Relaxed structures from a DFT study of these cases:
- RuO4 adsorbed on a full inhibitor layer of 1,2,4-triazole (bound by triazole + OH* → C2H2N3* + H2O; 3.4 per nm²) on amorphous SiO2 with 4.1 OH per nm²
- the reaction [C2HN3]H* + RuO4 → [C2HN3]ORuO2(OH)* at a full inhibitor layer of 1,2,4-triazole (bound by triazole + OH* → C2H2N3* + H2O; 3.4 per nm²) on amorphous SiO2 with 4.1 OH per nm²
- the reaction O-H* + RuO4 → O-RuO3(OH)* at a full inhibitor layer of 1,2,4-triazole (bound by triazole + OH* → C2H2N3* + H2O; 3.4 per nm²) on amorphous SiO2 with 4.1 OH per nm²
- RuO4 adsorbed on a full inhibitor layer of 1,2,4-triazole (bound by triazole + OH* → C2H2N3* + H2O; 3.4 per nm²), less one molecule per cell, on amorphous SiO2 with 4.1 OH per nm²
- the reaction [C2HN3]H* + RuO4 → [C2HN3]ORuO2(OH)* at a full inhibitor layer of 1,2,4-triazole (bound by triazole + OH* → C2H2N3* + H2O; 3.4 per nm²), less one molecule per cell, on amorphous SiO2 with 4.1 OH per nm²
- the reaction O-H* + RuO4 → O-RuO3(OH)* at a full inhibitor layer of 1,2,4-triazole (bound by triazole + OH* → C2H2N3* + H2O; 3.4 per nm²), less one molecule per cell, on amorphous SiO2 with 4.1 OH per nm²

They can include metastable forms and reference structures, such as a clean host or a free molecule. Learned potentials proposed many of the starting structures, and made any amorphous part.

A slab (C10H17N15O59RuSi29), relaxed in r2SCAN+rVV10 with the first 34 atoms held:
131
Lattice="12.0481 0 0 -0.1842 12.0409 0 0 0 27.5" pbc="T T F"
H 6.495 8.504 6
H 1.397 2.37 6.221
H 5.891 4.253 6.189
H 11.44 11.547 6.235
O 0.269 11.591 6.618
O 0.771 2.226 6.933
O 8.161 3.645 7.092
H 10.633 4.226 7.212
Si 6.606 3.958 7.436
Si 6.571 8.685 7.449
Si 0.771 0.764 7.654
O 7.192 10.182 7.743
H 2.94 4.14 7.884
Si 9.444 3.98 8.027
O 5.941 2.668 8.148
O 7.549 7.546 8.092
O 5.076 8.57 8.086
O 2.237 0.405 8.21
O 6.488 5.182 8.481
O 9.145 0.083 8.704
O 11.695 0.874 8.784
O 9.067 5.368 8.81
O 3.884 10.753 8.875
O 9.703 2.679 8.951
Si 7.654 6.183 8.968
Si 7.948 10.878 9
Si 3.326 0.06 9.347
Si 10.2 1.178 9.301
Si 4.285 9.267 9.312
O 8.806 9.659 9.647
O 2.968 8.441 9.835
O 6.863 11.426 10.101
O 5.329 9.28 10.562
O 2.308 11.819 10.685
Si 3.006 4.308 9.333
O 3.016 5.901 9.486
O 4.474 1.162 9.661
Si 5.356 2.519 9.66
O 4.37 3.744 9.985
O 1.79 3.627 10.162
O 7.303 6.464 10.512
Si 2.855 7.034 10.595
O 6.532 2.647 10.78
O 10.33 1.09 10.904
Si 9.215 9.462 11.2
O 1.413 6.816 11.312
O 10.719 9.955 11.422
O 11.725 3.28 11.556
O 4.127 7.058 11.611
O 9.049 3.172 11.745
Si 1.292 3.333 11.678
O 9.009 7.963 11.75
Si 7.128 11.488 11.713
Si 10.456 2.359 11.917
Si 4.987 8.41 11.941
Si 7.6 2.475 11.982
Si 7.677 7.053 11.958
Si 1.975 0.311 12.115
O 7.905 0.89 12.071
O 8.22 10.377 12.08
O 1.962 1.943 12.208
O 0.276 11.859 12.26
O 6.43 7.946 12.525
O 1.668 4.593 12.665
Si 11.433 10.612 12.713
Si 1.157 6.139 12.767
O 5.942 11.237 12.798
O 4.033 9.28 12.916
O 8.056 5.874 12.977
O 2.688 11.605 13.229
O 11.674 6.162 13.347
O 0.316 9.41 13.263
O 10.751 1.8 13.401
O 7.106 2.882 13.473
O 10.301 11.215 13.722
O 1.898 7.188 13.781
Si 3.34 10.316 13.959
H 8.051 9.032 14.182
Si 1.133 8.533 14.344
Si 10.233 0.64 14.384
Si 5.871 11.456 14.421
Si 8.558 5.544 14.47
O 9.198 4.074 14.576
O 6.142 0.96 14.807
O 8.731 1.045 14.79
Si 7.402 1.979 14.802
Si 11.272 6.579 14.884
O 2.29 9.504 14.905
O 4.464 10.905 14.938
N 5.913 5.415 15.001
O 9.674 6.622 14.984
C 7.927 9.518 15.134
H 9.958 3.95 15.221
O -0.012 7.938 15.343
N 7.123 10.595 15.295
N 7.149 5.785 15.484
N 0.386 0.1 15.774
N 11.135 0.542 15.869
H 4.071 5.391 16.001
N 11.924 5.395 15.999
C 5.132 5.591 16.044
N 11.436 4.116 16.08
O 5.169 8.553 16.108
N 8.516 9.19 16.264
N 7.296 2.712 16.383
N 7.181 10.977 16.62
C 0.941 5.486 16.837
C 7.008 6.152 16.781
H 5.237 2.439 16.92
C 0.188 3.541 16.958
H 1.501 6.399 16.974
C 0.519 11.901 17.032
N 8.422 3.026 17.112
C 8.024 10.108 17.138
C 10.765 0.506 17.173
C 6.236 2.69 17.241
N 5.755 6.05 17.164
H 0.061 2.518 17.27
H 1.5 11.545 17.311
N 1.163 4.345 17.446
H 7.831 6.516 17.377
H 9.782 0.813 17.5
Ru 4.478 8.723 17.638
O 3.824 10.27 17.738
O 3.211 7.626 17.833
N 11.757 0.095 17.931
H 8.293 10.136 18.182
C 7.942 3.186 18.329
N 6.604 2.993 18.461
O 5.632 8.573 18.849
H 8.585 3.448 19.156

A slab (C10H17N15O59RuSi29), relaxed in r2SCAN+rVV10 with the first 34 atoms held:
131
Lattice="12.0481 0 0 -0.1842 12.0409 0 0 0 27.5" pbc="T T F"
H 6.495 8.504 6
H 1.397 2.37 6.221
H 5.891 4.253 6.189
H 11.44 11.547 6.235
O 0.269 11.591 6.618
O 0.771 2.226 6.933
O 8.161 3.645 7.092
H 10.633 4.226 7.212
Si 6.606 3.958 7.436
Si 6.571 8.685 7.449
Si 0.771 0.764 7.654
O 7.192 10.182 7.743
H 2.94 4.14 7.884
Si 9.444 3.98 8.027
O 5.941 2.668 8.148
O 7.549 7.546 8.092
O 5.076 8.57 8.086
O 2.237 0.405 8.21
O 6.488 5.182 8.481
O 9.145 0.083 8.704
O 11.695 0.874 8.784
O 9.067 5.368 8.81
O 3.884 10.753 8.875
O 9.703 2.679 8.951
Si 7.654 6.183 8.968
Si 7.948 10.878 9
Si 3.326 0.06 9.347
Si 10.2 1.178 9.301
Si 4.285 9.267 9.312
O 8.806 9.659 9.647
O 2.968 8.441 9.835
O 6.863 11.426 10.101
O 5.329 9.28 10.562
O 2.308 11.819 10.685
Si 3.005 4.305 9.335
O 3.015 5.899 9.477
O 4.471 1.162 9.66
Si 5.354 2.518 9.656
O 4.37 3.743 9.985
O 1.793 3.627 10.173
O 7.308 6.464 10.511
Si 2.861 7.03 10.588
O 6.539 2.637 10.761
O 10.334 1.087 10.904
Si 9.227 9.478 11.199
O 1.418 6.819 11.301
O 10.72 10 11.433
O 11.721 3.277 11.558
O 4.141 7.043 11.595
Si 1.288 3.333 11.687
O 9.034 7.971 11.726
Si 7.122 11.478 11.717
O 9.041 3.161 11.754
Si 10.452 2.355 11.919
Si 7.709 7.06 11.943
Si 5 8.395 11.931
Si 7.589 2.465 11.975
Si 2.003 0.304 12.132
O 7.898 0.881 12.076
O 8.213 10.366 12.081
O 1.959 1.94 12.218
O 0.319 11.83 12.343
O 6.447 7.934 12.517
O 1.65 4.603 12.67
Si 1.146 6.156 12.757
Si 11.414 10.613 12.759
O 5.946 11.22 12.812
O 4.037 9.252 12.908
O 8.137 5.891 12.953
O 2.769 11.624 13.228
O 11.658 6.207 13.323
O 0.226 9.369 13.324
O 10.752 1.798 13.402
O 7.043 2.878 13.444
O 10.261 11.238 13.734
O 1.892 7.199 13.774
Si 3.366 10.299 13.955
H 7.785 8.856 14.276
Si 10.197 0.66 14.396
Si 1.119 8.528 14.375
Si 5.893 11.429 14.441
Si 8.583 5.537 14.457
O 9.157 4.045 14.56
O 6.12 0.938 14.817
O 8.713 1.138 14.786
Si 7.346 2 14.789
N 5.912 5.57 14.769
Si 11.303 6.549 14.893
O 2.27 9.531 14.873
H 10.045 3.891 14.988
O 9.708 6.564 15.041
O 4.519 10.793 14.959
C 7.884 9.473 15.154
N 7.206 10.636 15.292
N 7.116 5.868 15.374
H 3.971 6.074 15.384
O 0.023 7.884 15.404
N 11.713 3.962 15.54
C 5.033 6.123 15.571
N -0.014 5.265 15.843
N 11.081 0.562 15.89
H 0.788 2.212 15.867
N 0.045 11.917 15.883
C 0.713 3.282 15.969
N 8.644 9.236 16.2
N 7.164 2.85 16.3
C 1.213 5.26 16.429
H 5.036 3.05 16.525
N 1.69 4.039 16.526
C 6.869 6.581 16.495
N 7.535 11.179 16.516
N 5.573 6.76 16.643
H 1.701 6.164 16.762
C 6.019 3.194 16.95
C 8.39 10.307 17.001
N 8.226 3.146 17.12
H 7.647 6.974 17.13
O 3.113 7.749 17.129
C 10.815 0.947 17.163
C 0.401 11.95 17.153
H 9.929 1.515 17.415
O 5.482 9.315 17.472
H 1.317 11.491 17.495
N 11.766 0.553 17.98
H 8.848 10.445 17.968
N 6.281 3.71 18.127
C 7.638 3.651 18.184
Ru 4.29 8.361 18.197
H 8.208 3.983 19.038
O 3.42 9.44 19.155
O 4.912 7.231 19.277

A slab (C10H17N15O55Si29), relaxed in r2SCAN+rVV10 with the first 34 atoms held:
126
Lattice="12.0481 0 0 -0.1842 12.0409 0 0 0 27.5" pbc="T T F"
H 6.495 8.504 6
H 1.397 2.37 6.221
H 5.891 4.253 6.189
H 11.44 11.547 6.235
O 0.269 11.591 6.618
O 0.771 2.226 6.933
O 8.161 3.645 7.092
H 10.633 4.226 7.212
Si 6.606 3.958 7.436
Si 6.571 8.685 7.449
Si 0.771 0.764 7.654
O 7.192 10.182 7.743
H 2.94 4.14 7.884
Si 9.444 3.98 8.027
O 5.941 2.668 8.148
O 7.549 7.546 8.092
O 5.076 8.57 8.086
O 2.237 0.405 8.21
O 6.488 5.182 8.481
O 9.145 0.083 8.704
O 11.695 0.874 8.784
O 9.067 5.368 8.81
O 3.884 10.753 8.875
O 9.703 2.679 8.951
Si 7.654 6.183 8.968
Si 7.948 10.878 9
Si 3.326 0.06 9.347
Si 10.2 1.178 9.301
Si 4.285 9.267 9.312
O 8.806 9.659 9.647
O 2.968 8.441 9.835
O 6.863 11.426 10.101
O 5.329 9.28 10.562
O 2.308 11.819 10.685
Si 3.003 4.306 9.333
O 3.002 5.9 9.483
O 4.471 1.164 9.662
Si 5.353 2.521 9.657
O 4.37 3.747 9.985
O 1.791 3.618 10.164
O 7.309 6.474 10.51
Si 2.857 7.032 10.595
O 6.536 2.646 10.767
O 10.329 1.094 10.907
Si 9.23 9.474 11.197
O 1.418 6.814 11.323
O 10.726 9.992 11.419
O 11.732 3.273 11.565
O 4.142 7.045 11.596
Si 1.3 3.327 11.683
O 9.026 7.973 11.745
Si 7.126 11.479 11.714
O 9.042 3.17 11.76
Si 10.453 2.363 11.923
Si 4.994 8.401 11.934
Si 7.589 2.473 11.98
Si 7.691 7.066 11.951
Si 2.007 0.309 12.13
O 7.888 0.886 12.08
O 8.235 10.385 12.076
O 1.982 1.942 12.215
O 0.31 11.86 12.309
O 6.444 7.96 12.518
O 1.68 4.588 12.668
Si 11.43 10.628 12.728
Si 1.168 6.134 12.779
O 5.952 11.193 12.803
O 4.018 9.254 12.902
O 8.077 5.881 12.962
O 2.751 11.616 13.235
O 0.278 9.396 13.272
O 10.737 1.82 13.415
O 11.693 6.138 13.383
O 7.059 2.876 13.459
O 10.297 11.247 13.727
O 1.905 7.195 13.784
Si 3.359 10.297 13.96
H 8.217 9.096 14.169
Si 1.128 8.538 14.341
Si 10.211 0.665 14.399
Si 5.894 11.396 14.431
Si 8.529 5.616 14.485
O 9.12 4.134 14.652
O 6.121 0.91 14.791
O 8.708 1.083 14.805
Si 7.348 1.966 14.785
N 5.868 5.84 14.924
Si 11.273 6.588 14.905
O 2.275 9.519 14.888
O 9.676 6.675 14.972
O 4.515 10.784 14.961
C 8.092 9.598 15.112
H 9.847 4.012 15.332
N 7.18 10.581 15.296
N 7.128 6.039 15.446
O 0.011 7.933 15.361
H 4.027 6.493 15.664
C 5.099 6.462 15.793
N 0.307 0.063 15.876
N 11.078 0.574 15.903
N 11.86 5.427 16.08
N 8.781 9.378 16.211
N 7.182 2.812 16.296
N 11.287 4.195 16.261
H 5.103 3.308 16.417
C 7.002 6.765 16.589
N 7.273 11.013 16.603
N 5.745 7.052 16.834
C 6.071 3.315 16.893
C 0.84 5.536 16.962
H 1.446 6.425 17.039
C 8.236 10.262 17.09
C 10.661 0.625 17.192
N 8.24 2.965 17.159
C -0.042 3.663 17.232
H 7.855 7.074 17.172
C 0.381 11.913 17.155
H 9.689 1.012 17.464
H 1.329 11.52 17.487
H 11.8 2.684 17.631
N 0.959 4.452 17.69
N 11.604 0.203 18.006
N 6.348 3.794 18.083
H 8.561 10.353 18.115
C 7.681 3.551 18.197
H 8.257 3.803 19.075

A slab (C10H17N15O55Si29), relaxed in r2SCAN+rVV10 with the first 34 atoms held:
126
Lattice="12.0481 0 0 -0.1842 12.0409 0 0 0 27.5" pbc="T T F"
H 6.495 8.504 6
H 1.397 2.37 6.221
H 5.891 4.253 6.189
H 11.44 11.547 6.235
O 0.269 11.591 6.618
O 0.771 2.226 6.933
O 8.161 3.645 7.092
H 10.633 4.226 7.212
Si 6.606 3.958 7.436
Si 6.571 8.685 7.449
Si 0.771 0.764 7.654
O 7.192 10.182 7.743
H 2.94 4.14 7.884
Si 9.444 3.98 8.027
O 5.941 2.668 8.148
O 7.549 7.546 8.092
O 5.076 8.57 8.086
O 2.237 0.405 8.21
O 6.488 5.182 8.481
O 9.145 0.083 8.704
O 11.695 0.874 8.784
O 9.067 5.368 8.81
O 3.884 10.753 8.875
O 9.703 2.679 8.951
Si 7.654 6.183 8.968
Si 7.948 10.878 9
Si 3.326 0.06 9.347
Si 10.2 1.178 9.301
Si 4.285 9.267 9.312
O 8.806 9.659 9.647
O 2.968 8.441 9.835
O 6.863 11.426 10.101
O 5.329 9.28 10.562
O 2.308 11.819 10.685
Si 3.003 4.307 9.333
O 3.002 5.9 9.484
O 4.471 1.164 9.661
Si 5.353 2.521 9.657
O 4.37 3.747 9.984
O 1.791 3.618 10.163
O 7.308 6.473 10.51
Si 2.855 7.033 10.596
O 6.534 2.645 10.768
O 10.329 1.095 10.906
Si 9.229 9.474 11.197
O 1.416 6.815 11.323
O 10.723 9.993 11.422
O 11.731 3.276 11.561
O 4.14 7.046 11.597
Si 1.3 3.328 11.682
O 9.026 7.973 11.744
Si 7.126 11.48 11.715
O 9.04 3.172 11.757
Si 10.452 2.366 11.92
Si 4.994 8.401 11.934
Si 7.589 2.472 11.98
Si 7.692 7.064 11.951
Si 2.006 0.309 12.13
O 7.89 0.886 12.079
O 8.232 10.383 12.077
O 1.98 1.942 12.213
O 0.309 11.859 12.306
O 6.443 7.957 12.518
O 1.679 4.589 12.666
Si 11.428 10.631 12.731
Si 1.165 6.134 12.778
O 5.951 11.196 12.802
O 4.02 9.255 12.903
O 8.081 5.88 12.96
O 2.75 11.615 13.235
O 0.274 9.399 13.276
O 10.736 1.826 13.411
O 11.691 6.137 13.384
O 7.062 2.874 13.459
O 10.296 11.252 13.73
O 1.903 7.195 13.783
Si 3.359 10.297 13.96
H 8.211 9.094 14.164
Si 1.127 8.538 14.343
Si 10.214 0.672 14.399
Si 5.894 11.398 14.43
Si 8.526 5.614 14.486
O 9.117 4.132 14.656
O 6.125 0.911 14.793
O 8.713 1.089 14.813
Si 7.351 1.969 14.789
N 5.865 5.804 14.901
Si 11.27 6.586 14.907
O 2.275 9.518 14.888
O 9.673 6.672 14.975
O 4.515 10.787 14.96
C 8.09 9.595 15.108
N 7.182 10.582 15.294
H 9.828 4.017 15.356
N 7.114 6.03 15.436
O 0.01 7.931 15.361
H 4.003 6.437 15.607
N 0.348 0.13 15.839
C 5.074 6.424 15.752
N 11.102 0.593 15.891
N 11.853 5.426 16.086
N 8.779 9.371 16.205
N 7.169 2.814 16.3
N 11.244 4.217 16.303
H 5.07 3.219 16.434
C 6.962 6.769 16.568
N 7.28 11.013 16.601
N 5.697 7.038 16.793
C 6.041 3.274 16.9
C 0.837 5.53 16.964
H 1.469 6.403 17.016
C 8.24 10.257 17.086
C 0.452 11.984 17.112
C 10.706 0.622 17.188
N 8.225 3.017 17.155
H 7.802 7.097 17.159
C 11.949 3.693 17.289
H 1.422 11.63 17.426
H 9.725 0.968 17.478
H 11.713 2.733 17.717
N 0.926 4.463 17.723
N 11.678 0.229 17.982
N 6.305 3.773 18.085
H 8.567 10.345 18.11
C 7.648 3.588 18.193
H 8.215 3.876 19.065

A slab (C10H17N15O59RuSi29), relaxed in r2SCAN+rVV10 with the first 34 atoms held:
131
Lattice="12.0481 0 0 -0.1842 12.0409 0 0 0 27.5" pbc="T T F"
H 6.495 8.504 6
H 1.397 2.37 6.221
H 5.891 4.253 6.189
H 11.44 11.547 6.235
O 0.269 11.591 6.618
O 0.771 2.226 6.933
O 8.161 3.645 7.092
H 10.633 4.226 7.212
Si 6.606 3.958 7.436
Si 6.571 8.685 7.449
Si 0.771 0.764 7.654
O 7.192 10.182 7.743
H 2.94 4.14 7.884
Si 9.444 3.98 8.027
O 5.941 2.668 8.148
O 7.549 7.546 8.092
O 5.076 8.57 8.086
O 2.237 0.405 8.21
O 6.488 5.182 8.481
O 9.145 0.083 8.704
O 11.695 0.874 8.784
O 9.067 5.368 8.81
O 3.884 10.753 8.875
O 9.703 2.679 8.951
Si 7.654 6.183 8.968
Si 7.948 10.878 9
Si 3.326 0.06 9.347
Si 10.2 1.178 9.301
Si 4.285 9.267 9.312
O 8.806 9.659 9.647
O 2.968 8.441 9.835
O 6.863 11.426 10.101
O 5.329 9.28 10.562
O 2.308 11.819 10.685
Si 2.996 4.299 9.33
O 3.007 5.892 9.469
O 4.474 1.16 9.661
Si 5.35 2.52 9.661
O 4.363 3.742 9.985
O 1.781 3.602 10.148
O 7.328 6.44 10.528
Si 2.861 7.028 10.577
O 6.511 2.643 10.804
O 10.29 1.082 10.909
Si 9.226 9.451 11.199
O 1.405 6.844 11.262
O 10.719 9.973 11.434
O 11.714 3.245 11.541
O 4.145 7.033 11.58
O 9.018 3.17 11.745
Si 1.28 3.333 11.67
Si 7.122 11.458 11.705
O 9.005 7.955 11.765
Si 10.427 2.359 11.913
Si 4.975 8.402 11.928
Si 7.572 2.477 12.011
Si 7.664 7.05 11.979
Si 1.978 0.314 12.121
O 7.817 0.877 12.148
O 8.254 10.394 12.07
O 1.97 1.951 12.218
O 0.268 11.892 12.271
O 6.434 7.991 12.499
O 1.64 4.628 12.607
Si 1.108 6.169 12.706
Si 11.397 10.664 12.732
O 5.924 11.052 12.723
O 3.954 9.235 12.876
O 7.939 5.89 13.074
O 11.601 6.25 13.201
O 2.693 11.599 13.241
O 0.253 9.46 13.309
O 10.642 1.855 13.425
O 7.14 2.936 13.519
O 1.839 7.203 13.743
O 10.241 11.303 13.7
Si 3.303 10.267 13.946
H 8.478 9.298 14.218
Si 1.073 8.532 14.345
Si 5.863 11.314 14.33
Si 10.181 0.696 14.432
O 6.11 0.855 14.51
Si 8.268 5.888 14.67
Si 7.281 1.931 14.791
Si 11.206 6.587 14.759
O 8.706 1.16 14.95
O 9.624 6.786 14.851
O 2.248 9.485 14.903
O 4.487 10.759 14.921
N 5.678 6.561 14.973
N -0.006 4.026 15.121
C 8.244 9.81 15.136
O -0.064 7.906 15.326
N 7.155 10.602 15.269
O 8.459 4.499 15.437
N 6.95 6.804 15.411
N 0.377 0.006 15.653
H 1.192 2.41 15.708
N 11.955 5.285 15.674
H 3.854 7.138 15.829
N 11.18 0.568 15.852
C 0.896 3.435 15.881
C 4.931 7.143 15.898
H 10.185 3.482 15.972
H 4.655 1.772 16.204
N 8.938 9.767 16.251
N 6.682 2.433 16.383
C 6.868 7.481 16.591
N 7.137 11.095 16.559
C 0.775 5.343 16.719
C 5.459 2.067 16.856
O 10.083 3.365 16.933
N 1.411 4.205 16.875
N 5.616 7.727 16.912
C 0.625 11.861 16.885
H 7.746 7.788 17.137
C 8.216 10.561 17.088
H 1.596 11.432 17.084
C 10.965 0.652 17.19
H 0.9 6.231 17.318
N 7.456 2.686 17.479
O 9.678 6.008 17.453
H 10.057 1.059 17.601
Ru 8.776 4.579 17.591
O 7.197 5.204 17.576
N 11.995 0.198 17.865
H 8.493 10.743 18.115
N 5.408 2.093 18.169
C 6.648 2.474 18.511
O 9.024 4.014 19.157
H 6.984 2.629 19.524

A slab (C10H17N15O59RuSi29), relaxed in r2SCAN+rVV10 with the first 34 atoms held:
131
Lattice="12.0481 0 0 -0.1842 12.0409 0 0 0 27.5" pbc="T T F"
H 6.495 8.504 6
H 1.397 2.37 6.221
H 5.891 4.253 6.189
H 11.44 11.547 6.235
O 0.269 11.591 6.618
O 0.771 2.226 6.933
O 8.161 3.645 7.092
H 10.633 4.226 7.212
Si 6.606 3.958 7.436
Si 6.571 8.685 7.449
Si 0.771 0.764 7.654
O 7.192 10.182 7.743
H 2.94 4.14 7.884
Si 9.444 3.98 8.027
O 5.941 2.668 8.148
O 7.549 7.546 8.092
O 5.076 8.57 8.086
O 2.237 0.405 8.21
O 6.488 5.182 8.481
O 9.145 0.083 8.704
O 11.695 0.874 8.784
O 9.067 5.368 8.81
O 3.884 10.753 8.875
O 9.703 2.679 8.951
Si 7.654 6.183 8.968
Si 7.948 10.878 9
Si 3.326 0.06 9.347
Si 10.2 1.178 9.301
Si 4.285 9.267 9.312
O 8.806 9.659 9.647
O 2.968 8.441 9.835
O 6.863 11.426 10.101
O 5.329 9.28 10.562
O 2.308 11.819 10.685
Si 2.999 4.307 9.334
O 2.992 5.901 9.489
O 4.472 1.165 9.662
Si 5.353 2.523 9.66
O 4.368 3.75 9.982
O 1.789 3.617 10.165
O 7.298 6.483 10.504
Si 2.851 7.034 10.6
O 6.527 2.65 10.783
O 10.329 1.095 10.906
Si 9.235 9.473 11.194
O 1.417 6.816 11.338
O 10.734 9.982 11.41
O 11.73 3.276 11.568
O 4.14 7.046 11.597
Si 1.299 3.328 11.685
O 9.026 7.973 11.74
Si 7.129 11.475 11.715
O 9.038 3.169 11.761
Si 10.451 2.363 11.923
Si 7.688 7.07 11.944
Si 4.992 8.402 11.934
Si 7.589 2.469 11.988
Si 2.01 0.31 12.13
O 7.888 0.883 12.076
O 8.242 10.385 12.074
O 1.981 1.943 12.214
O 0.314 11.855 12.297
O 6.441 7.958 12.522
O 1.684 4.587 12.669
Si 11.446 10.616 12.717
Si 1.171 6.132 12.795
O 5.962 11.189 12.813
O 8.078 5.874 12.937
O 4.017 9.258 12.899
O 2.758 11.62 13.234
O 0.3 9.385 13.25
O 10.733 1.813 13.411
O 11.703 6.13 13.414
O 7.079 2.848 13.484
O 10.312 11.228 13.717
O 1.915 7.19 13.797
Si 3.359 10.299 13.959
H 8.277 9.131 14.153
Si 1.136 8.538 14.342
Si 10.238 0.645 14.395
Si 5.9 11.375 14.443
Si 8.54 5.632 14.461
O 9.142 4.159 14.636
O 6.13 0.888 14.822
O 8.726 1.028 14.803
Si 7.372 1.918 14.793
N 5.88 5.696 14.917
Si 11.262 6.611 14.923
O 9.663 6.717 14.94
O 2.276 9.525 14.889
O 4.514 10.777 14.965
C 8.134 9.614 15.104
H 9.853 4.043 15.341
N 7.181 10.554 15.306
N 7.121 6.037 15.408
O 0.01 7.955 15.361
H 3.993 6.249 15.63
N 0.415 0.128 15.74
C 5.065 6.313 15.748
N 11.164 0.57 15.863
N 11.801 5.473 16.141
N 8.836 9.406 16.196
N 7.295 2.749 16.332
N 11.197 4.257 16.33
C 6.945 6.833 16.496
H 5.277 3.403 16.629
N 7.263 10.971 16.619
N 5.667 7.025 16.738
C 6.292 3.369 16.994
H 7.773 7.246 17.05
C 0.584 11.965 16.994
N 8.454 2.889 17.055
C 0.683 5.625 17.118
C 8.259 10.253 17.091
C 10.834 0.567 17.178
H 1.28 6.518 17.217
H 1.573 11.617 17.253
C 11.808 3.772 17.395
H 9.862 0.884 17.523
H 11.547 2.817 17.821
N 11.85 0.178 17.916
N 0.719 4.578 17.909
C 8.057 3.588 18.102
N 6.73 3.908 18.112
H 8.583 10.339 18.117
O 10.112 6.521 18.705
O 8.933 3.905 19.042
H 6.852 5.462 19.072
O 7.381 6.202 19.456
Ru 9.135 5.67 19.775
O 9.281 5.532 21.434

A slab (C8H16N12O60RuSi29), relaxed in r2SCAN+rVV10 with the first 34 atoms held:
126
Lattice="12.0481 0 0 -0.1842 12.0409 0 0 0 25" pbc="T T F"
H 6.495 8.504 6
H 1.397 2.37 6.221
H 5.891 4.253 6.189
H 11.44 11.547 6.236
O 0.269 11.591 6.618
O 0.771 2.226 6.933
O 8.161 3.645 7.092
H 10.633 4.226 7.212
Si 6.606 3.958 7.436
Si 6.571 8.685 7.449
Si 0.771 0.764 7.654
O 7.192 10.182 7.744
H 2.94 4.14 7.884
Si 9.444 3.98 8.027
O 5.941 2.668 8.148
O 7.549 7.546 8.092
O 5.076 8.57 8.086
O 2.237 0.405 8.21
O 6.488 5.182 8.481
O 9.145 0.083 8.704
O 11.695 0.874 8.784
O 9.067 5.368 8.81
O 3.884 10.753 8.875
O 9.703 2.679 8.951
Si 7.654 6.183 8.968
Si 7.948 10.878 9.001
Si 3.326 0.06 9.347
Si 10.2 1.178 9.301
Si 4.285 9.267 9.312
O 8.806 9.659 9.647
O 2.968 8.441 9.835
O 6.863 11.426 10.101
O 5.329 9.28 10.562
O 2.308 11.819 10.685
Si 3.006 4.302 9.331
O 3.012 5.897 9.479
O 4.473 1.161 9.66
Si 5.356 2.517 9.658
O 4.371 3.743 9.988
O 1.788 3.61 10.148
O 7.306 6.445 10.517
Si 2.851 7.03 10.587
O 6.541 2.634 10.767
O 10.344 1.107 10.906
Si 9.205 9.455 11.207
O 1.416 6.805 11.312
O 10.697 9.977 11.449
O 11.736 3.297 11.576
O 4.124 7.049 11.605
Si 1.306 3.329 11.673
O 9.007 7.948 11.736
Si 7.127 11.483 11.716
O 9.045 3.175 11.762
Si 10.461 2.374 11.925
Si 4.974 8.409 11.927
Si 7.599 2.466 11.977
Si 7.675 7.042 11.961
Si 1.987 0.305 12.124
O 7.919 0.881 12.072
O 8.198 10.355 12.09
O 1.962 1.935 12.202
O 0.298 11.832 12.306
O 6.418 7.948 12.498
O 1.744 4.582 12.643
Si 1.214 6.12 12.774
Si 11.414 10.611 12.751
O 5.939 11.251 12.805
O 4.009 9.302 12.867
O 7.987 5.898 13.032
O 2.736 11.638 13.238
O 0.258 9.379 13.304
O 10.747 1.815 13.41
O 7.046 2.861 13.45
O 11.756 6.084 13.39
O 1.949 7.202 13.761
O 10.293 11.242 13.763
Si 3.353 10.319 13.947
Si 1.148 8.521 14.345
H 7.255 8.657 14.278
Si 10.219 0.677 14.41
Si 5.886 11.441 14.431
O 9.097 4.156 14.626
Si 8.509 5.659 14.557
O 8.72 1.109 14.823
Si 7.37 2.002 14.803
O 6.151 0.931 14.853
Si 11.306 6.546 14.896
O 9.726 6.716 14.885
O 2.281 9.53 14.875
O 4.5 10.829 14.951
O 4.909 7.787 15.167
C 7.408 9.211 15.187
H 9.787 4.007 15.337
N 7.128 10.529 15.283
O 0.064 7.878 15.373
O 7.334 6.01 15.608
N 0.37 0.257 15.865
N 11.092 0.613 15.911
N 11.813 5.382 16.108
H 7.525 6.822 16.127
O 3.951 5.392 16.153
N 7.15 2.869 16.294
N 11.2 4.169 16.292
N 7.836 8.725 16.333
H 5.028 3.15 16.363
Ru 4.375 6.973 16.544
N 7.376 10.921 16.587
C 5.984 3.301 16.838
C 0.648 0.017 17.131
C 0.7 5.521 17.084
O 3.009 7.762 17.145
C 10.667 0.53 17.197
N 8.172 3.186 17.154
H 1.303 6.41 17.181
C 7.802 9.814 17.153
C 11.809 3.676 17.354
H 1.452 11.763 17.447
H 9.652 0.759 17.484
O 5.576 6.99 17.716
H 11.54 2.723 17.777
N 0.727 4.471 17.872
N 11.652 0.169 17.991
N 6.192 3.895 17.991
C 7.541 3.794 18.137
H 8.104 9.785 18.189
H 8.072 4.174 18.996
